Relaxed structures from a DFT study of the Σ19 (32-50) twin boundary in WC-type MoP

They can include metastable forms and reference structures, such as a clean host or a free molecule. Learned potentials proposed many of the starting structures, and made any amorphous part.

One form of the boundary (38 Mo and 38 P atoms), relaxed in r2SCAN:
76
Lattice="3.1813 0 0 0 14.1021 0 0 0 24.5292" pbc="T T T"
P 0.795 11.533 0.143
Mo 2.386 1.108 0.505
P 0.795 2.958 0.75
Mo 2.386 6.711 1.283
P 0.795 8.576 1.444
Mo 2.386 12.25 1.877
P 0.795 14.094 2.007
Mo 2.386 3.753 2.415
P 0.795 5.592 2.806
Mo 2.386 9.31 3.153
P 0.795 11.184 3.435
Mo 2.386 0.76 3.72
P 0.795 2.637 3.856
Mo 2.386 6.279 4.527
P 0.795 8.091 4.583
Mo 2.386 12.002 5.188
P 0.795 13.922 5.41
Mo 0.795 3.991 5.846
P 2.386 2.051 5.901
Mo 2.386 8.919 6.157
P 0.795 10.788 6.574
Mo 0.795 6.732 7.172
P 2.386 4.913 7.315
Mo 0.795 1.114 7.592
P 2.386 13.224 7.608
Mo 0.795 9.569 8.549
P 2.386 7.781 8.653
Mo 0.795 4.093 8.99
P 2.386 2.211 9.138
Mo 0.795 12.637 9.483
P 2.386 10.822 9.858
Mo 0.795 7.002 10.351
P 2.386 5.156 10.515
Mo 0.795 1.48 10.866
P 2.386 13.733 11.018
Mo 0.795 10.022 11.554
P 2.386 8.149 11.83
Mo 0.795 4.414 12.209
P 2.386 2.569 12.407
Mo 0.795 12.994 12.77
P 2.386 11.144 13.014
Mo 0.795 7.392 13.547
P 2.386 5.526 13.709
Mo 0.795 1.852 14.142
P 2.386 0.008 14.272
Mo 0.795 10.35 14.68
P 2.386 8.51 15.071
Mo 0.795 4.792 15.417
P 2.386 2.919 15.699
Mo 0.795 13.342 15.985
P 2.386 11.465 16.121
P 2.386 6.011 16.847
Mo 0.795 7.823 16.791
Mo 0.795 2.101 17.453
P 2.386 0.18 17.675
Mo 2.386 10.111 18.111
P 0.795 12.051 18.166
Mo 0.795 5.183 18.422
P 2.386 3.314 18.839
Mo 2.386 7.37 19.437
P 0.795 9.189 19.579
P 0.795 0.878 19.873
Mo 2.386 12.989 19.856
Mo 2.386 4.533 20.814
P 0.795 6.321 20.918
Mo 2.386 10.009 21.255
P 0.795 11.891 21.402
Mo 2.386 1.465 21.748
P 0.795 3.28 22.123
Mo 2.386 7.101 22.616
P 0.795 8.946 22.779
Mo 2.386 12.622 23.131
P 0.795 0.369 23.282
Mo 2.386 4.08 23.819
P 0.795 5.954 24.095
Mo 2.386 9.689 24.474

One form of the boundary (36 Mo and 36 P atoms), relaxed in r2SCAN:
72
Lattice="3.1813 0 0 0 14.1021 0 0 0 23.7076" pbc="T T T"
Mo 2.386 1.022 0.185
P 0.795 2.867 0.546
Mo 2.386 6.628 0.875
P 0.795 8.501 0.968
Mo 2.386 12.165 1.451
P 0.795 14.01 1.657
Mo 2.386 3.644 2.245
P 0.795 5.493 2.411
Mo 2.386 9.193 2.709
P 0.795 11.066 2.952
Mo 2.386 0.747 3.309
P 0.795 2.556 3.747
Mo 2.386 6.164 4.144
P 0.795 8.009 4.19
Mo 2.386 11.968 4.633
P 0.795 13.884 4.888
Mo 2.386 3.179 5.45
Mo 2.386 8.968 5.706
P 0.795 5.096 5.827
P 0.795 10.784 6.026
Mo 0.795 1.124 6.945
P 2.386 13.263 6.96
P 2.386 7.786 7.76
Mo 0.795 4.086 8.037
Mo 0.795 9.654 8.019
P 2.386 2.297 8.288
Mo 0.795 12.695 8.834
P 2.386 10.915 9.264
P 2.386 5.224 9.521
Mo 0.795 7.082 9.523
Mo 0.795 1.568 10.064
P 2.386 13.84 10.3
Mo 0.795 10.113 10.933
P 2.386 8.233 11.028
Mo 0.795 4.504 11.283
P 2.386 2.667 11.561
Mo 0.795 13.08 12.039
P 2.386 11.235 12.4
Mo 0.795 7.474 12.729
P 2.386 5.601 12.822
Mo 0.795 1.937 13.305
P 2.386 0.092 13.511
Mo 0.795 10.458 14.099
P 2.386 8.609 14.264
Mo 0.795 4.909 14.562
P 2.386 3.036 14.806
Mo 0.795 13.355 15.163
P 2.386 11.546 15.601
P 2.386 6.093 16.043
Mo 0.795 7.938 15.998
Mo 0.795 2.134 16.487
P 2.386 0.219 16.742
Mo 0.795 10.923 17.303
Mo 0.795 5.134 17.56
P 2.386 9.006 17.681
P 2.386 3.318 17.88
P 0.795 0.839 18.813
Mo 2.386 12.978 18.799
P 0.795 6.316 19.614
Mo 2.386 4.448 19.873
Mo 2.386 10.016 19.891
P 0.795 11.805 20.142
Mo 2.386 1.408 20.688
P 0.795 3.187 21.117
Mo 2.386 7.02 21.377
P 0.795 8.878 21.375
Mo 2.386 12.534 21.918
P 0.795 0.262 22.154
Mo 2.386 3.989 22.787
P 0.795 5.869 22.881
Mo 2.386 9.598 23.137
P 0.795 11.435 23.415

One form of the boundary (38 Mo and 38 P atoms), relaxed in r2SCAN:
76
Lattice="3.1813 0 0 0 14.1021 0 0 0 24.5956" pbc="T T T"
Mo 2.386 12.499 0.223
P 0.795 0.245 0.37
Mo 2.386 3.983 0.888
P 0.795 5.858 1.119
Mo 2.386 9.571 1.614
P 0.795 11.432 1.808
Mo 2.386 0.971 2.126
P 0.795 2.8 2.292
Mo 2.386 6.601 2.861
P 0.795 8.436 3.097
Mo 2.386 12.157 3.556
P 0.795 14.014 3.683
Mo 2.386 3.627 3.904
P 0.795 5.448 4.34
Mo 2.386 9.251 4.711
P 0.795 11.101 5.132
Mo 2.386 0.784 5.36
P 0.795 2.72 5.51
Mo 2.386 5.568 6.169
P 2.386 7.805 6.816
Mo 2.386 12.163 6.76
Mo 0.795 9.587 7.111
P 0.795 13.986 7.068
P 2.386 1.984 7.575
Mo 0.795 3.877 7.647
Mo 0.795 6.846 8.582
P 2.386 10.695 8.571
P 2.386 5.011 9.001
Mo 0.795 1.147 9.28
P 2.386 13.259 9.285
Mo 0.795 9.715 10.101
P 2.386 7.856 10.161
Mo 0.795 4.189 10.683
P 2.386 2.308 10.797
Mo 0.795 12.715 11.158
P 2.386 10.892 11.517
Mo 0.795 7.122 11.906
P 2.386 5.268 12.194
Mo 0.795 1.603 12.521
P 2.386 13.857 12.668
Mo 0.795 10.119 13.186
P 2.386 8.244 13.416
Mo 0.795 4.531 13.912
P 2.386 2.67 14.106
Mo 0.795 13.132 14.424
P 2.386 11.302 14.59
Mo 0.795 7.501 15.159
P 2.386 5.666 15.395
Mo 0.795 1.945 15.854
P 2.386 0.089 15.981
Mo 0.795 10.475 16.202
P 2.386 8.654 16.638
Mo 0.795 4.851 17.009
P 2.386 3.001 17.43
Mo 0.795 13.318 17.657
P 2.386 11.382 17.808
Mo 0.795 8.534 18.467
Mo 0.795 1.939 19.057
P 0.795 6.297 19.114
P 2.386 0.116 19.366
Mo 2.386 4.515 19.409
Mo 2.386 10.225 19.945
P 0.795 12.118 19.873
P 0.795 3.407 20.869
Mo 2.386 7.256 20.88
P 0.795 9.091 21.299
P 0.795 0.843 21.582
Mo 2.386 12.955 21.578
Mo 2.386 4.387 22.399
P 0.795 6.246 22.458
Mo 2.386 9.913 22.981
P 0.795 11.794 23.095
Mo 2.386 1.387 23.456
P 0.795 3.21 23.814
Mo 2.386 6.98 24.204
P 0.795 8.834 24.492

One form of the boundary (74 Mo and 74 P atoms), relaxed in r2SCAN:
148
Lattice="6.3626 0 0 3.1813 14.1021 0 0 0 24.2013" pbc="T T T"
P 3.969 11.533 0.09
P 7.15 11.533 0.086
Mo 2.377 1.12 0.481
Mo 5.559 1.114 0.477
P 0.783 2.959 0.818
P 3.965 2.959 0.81
Mo 2.373 6.698 1.327
Mo 5.552 6.695 1.331
P 3.969 8.577 1.386
P 7.148 8.574 1.385
Mo 5.561 12.259 1.819
Mo 8.743 12.262 1.824
P 0.803 0.001 1.958
P 7.136 14.093 1.961
Mo 2.368 3.718 2.505
Mo 5.544 3.723 2.509
P 3.955 5.563 2.867
P 7.145 5.571 2.877
Mo 2.38 9.348 3.075
Mo 5.564 9.35 3.079
P 3.969 11.207 3.364
P 7.156 11.206 3.364
Mo 5.572 0.715 3.637
Mo 2.356 0.738 3.69
P 3.964 2.505 3.864
P 0.751 2.614 4.048
P 3.976 8.167 4.501
P 7.157 8.168 4.525
Mo 2.395 6.394 4.556
Mo 5.529 6.375 4.565
Mo 5.567 12.014 5.108
Mo 8.745 12.028 5.101
P 3.989 13.948 5.344
P 7.139 13.948 5.33
Mo 4.115 4.065 5.57
P 5.7 2.13 5.811
Mo 2.389 9.003 6.092
Mo 5.568 8.993 6.093
P 3.974 10.86 6.522
P 7.161 10.853 6.518
P 2.337 4.871 6.851
P 5.685 4.941 6.964
Mo 3.993 6.781 7.06
Mo 7.18 6.832 7.082
Mo 0.762 1.05 7.503
Mo 3.988 1.11 7.455
P 8.733 13.246 7.478
P 5.581 13.262 7.457
Mo 7.169 9.546 8.453
Mo 3.985 9.555 8.456
P 2.406 7.775 8.572
P 5.574 7.782 8.577
Mo 4.002 4.125 8.679
Mo 7.186 4.122 8.699
P 2.379 2.236 8.871
P 5.579 2.249 8.93
Mo 3.98 12.612 9.332
Mo 7.164 12.617 9.334
P 5.577 10.811 9.762
P 8.757 10.811 9.763
Mo 3.991 6.99 10.227
Mo 7.173 6.984 10.225
P 2.415 5.133 10.256
P 5.571 5.132 10.262
Mo 0.806 1.496 10.648
Mo 3.981 1.496 10.648
P 5.574 13.744 10.825
P 8.754 13.745 10.834
Mo 3.986 10.015 11.452
Mo 7.17 10.017 11.457
P 2.398 8.142 11.716
P 5.581 8.144 11.716
Mo 3.986 4.408 11.98
Mo 7.168 4.414 11.97
P 2.394 2.569 12.186
P 5.575 2.569 12.19
Mo 3.985 12.988 12.578
Mo 7.167 12.982 12.582
P 5.579 11.143 12.91
P 8.761 11.143 12.918
Mo 3.992 7.407 13.432
Mo 7.17 7.404 13.427
P 2.396 5.528 13.486
P 5.575 5.525 13.486
Mo 0.801 1.84 13.925
Mo 3.983 1.843 13.919
P 2.408 0.009 14.062
P 8.74 14.101 14.059
Mo 4 10.379 14.609
Mo 7.176 10.384 14.606
P 2.399 8.531 14.978
P 5.589 8.539 14.968
Mo 3.98 4.752 15.18
Mo 7.164 4.755 15.176
P 2.388 2.896 15.464
P 5.575 2.895 15.464
Mo 3.972 13.387 15.737
Mo 7.188 13.364 15.791
P 5.579 11.597 15.965
P 8.793 11.488 16.149
P 2.387 5.934 16.625
P 5.568 5.935 16.602
Mo 4.015 7.727 16.666
Mo 7.149 7.709 16.657
Mo 0.799 2.074 17.202
Mo 3.977 2.088 17.208
P 2.405 0.154 17.431
P 5.555 0.154 17.445
Mo 5.429 10.037 17.671
P 3.843 11.972 17.912
Mo 3.976 5.109 18.194
Mo 7.154 5.099 18.192
P 2.383 3.249 18.619
P 5.57 3.242 18.623
P 7.207 9.231 18.951
P 3.859 9.162 19.065
Mo 2.364 7.27 19.183
Mo 5.551 7.321 19.161
P 3.963 0.84 19.557
P 0.811 0.856 19.579
Mo 5.556 12.992 19.555
Mo 8.782 13.052 19.604
Mo 5.559 4.547 20.557
Mo 2.375 4.556 20.554
P 3.97 6.32 20.677
P 7.138 6.327 20.673
Mo 2.358 9.98 20.799
Mo 5.542 9.977 20.78
P 3.965 11.853 21.03
P 7.165 11.866 20.972
Mo 2.38 1.485 21.434
Mo 5.564 1.49 21.433
P 0.787 3.291 21.864
P 3.967 3.291 21.863
Mo 2.371 7.118 22.326
Mo 5.553 7.113 22.328
P 3.973 8.97 22.362
P 7.129 8.97 22.356
Mo 5.563 12.606 22.749
Mo 8.738 12.606 22.749
P 0.79 0.357 22.934
P 3.97 0.358 22.926
Mo 2.374 4.086 23.558
Mo 5.558 4.087 23.553
P 3.963 5.958 23.816
P 7.146 5.96 23.817
Mo 2.375 9.688 24.071
Mo 5.557 9.694 24.081

The cleaved cell (38 Mo and 38 P atoms, net moment 0.3 μB), relaxed in r2SCAN:
76
Lattice="3.1813 0 0 0 14.1021 0 0 0 37.5292" pbc="T T F"
P 2.389 4.572 6.772
Mo 0.799 6.419 7.001
P 2.389 13.212 7.423
Mo 0.799 0.958 7.629
P 2.389 7.786 8.146
Mo 0.799 9.528 8.159
Mo 0.799 4.05 8.649
P 2.389 2.226 8.885
Mo 0.799 12.594 9.269
P 2.389 10.752 9.43
Mo 0.799 7.043 9.909
P 2.389 5.187 10.131
Mo 0.799 1.462 10.596
P 2.389 13.705 10.76
Mo 0.799 9.972 11.154
P 2.389 8.111 11.438
Mo 0.799 4.406 11.841
P 2.389 2.562 12.1
Mo 0.799 12.955 12.468
P 2.389 11.085 12.632
Mo 0.799 7.368 13.179
P 2.389 5.508 13.341
Mo 0.799 1.838 13.837
P 2.389 14.091 13.956
Mo 0.799 10.321 14.312
P 2.389 8.484 14.701
Mo 0.799 4.777 15.057
P 2.389 2.907 15.381
Mo 0.799 13.316 15.653
P 2.389 11.435 15.761
Mo 0.799 7.796 16.423
P 2.389 5.98 16.499
Mo 0.799 2.067 17.126
P 2.389 0.149 17.343
Mo 2.389 10.075 17.749
P 0.799 12.015 17.819
Mo 0.799 5.145 18.075
P 2.389 3.279 18.514
Mo 2.389 7.343 19.054
P 0.799 9.158 19.214
P 0.799 0.845 19.545
Mo 2.389 12.956 19.514
Mo 2.389 4.452 20.509
P 0.799 6.253 20.512
Mo 2.389 9.978 20.887
P 0.799 11.859 21.049
Mo 2.389 1.402 21.432
P 0.799 3.207 21.833
Mo 2.389 7.05 22.199
P 0.799 8.894 22.394
Mo 2.389 12.58 22.781
P 0.799 0.328 22.981
Mo 2.389 4.006 23.538
P 0.799 5.88 23.653
Mo 2.389 9.627 24.092
P 0.799 11.482 24.293
Mo 2.389 1.063 24.754
P 0.799 2.897 25.07
Mo 2.389 6.627 25.334
P 0.799 8.493 25.562
Mo 2.389 12.222 26.003
P 0.799 14.06 26.25
Mo 2.389 3.606 26.82
P 0.799 5.487 26.841
Mo 2.389 9.298 27.246
P 0.799 11.134 27.517
Mo 2.389 0.608 27.985
P 0.799 2.46 28.443
Mo 2.389 6.443 28.357
P 0.799 8.237 28.72
Mo 2.389 11.725 29.245
Mo 0.799 4.636 29.468
P 0.799 13.606 29.56
Mo 2.389 8.67 30.362
P 2.389 6.005 30.75
P 0.799 10.454 30.757
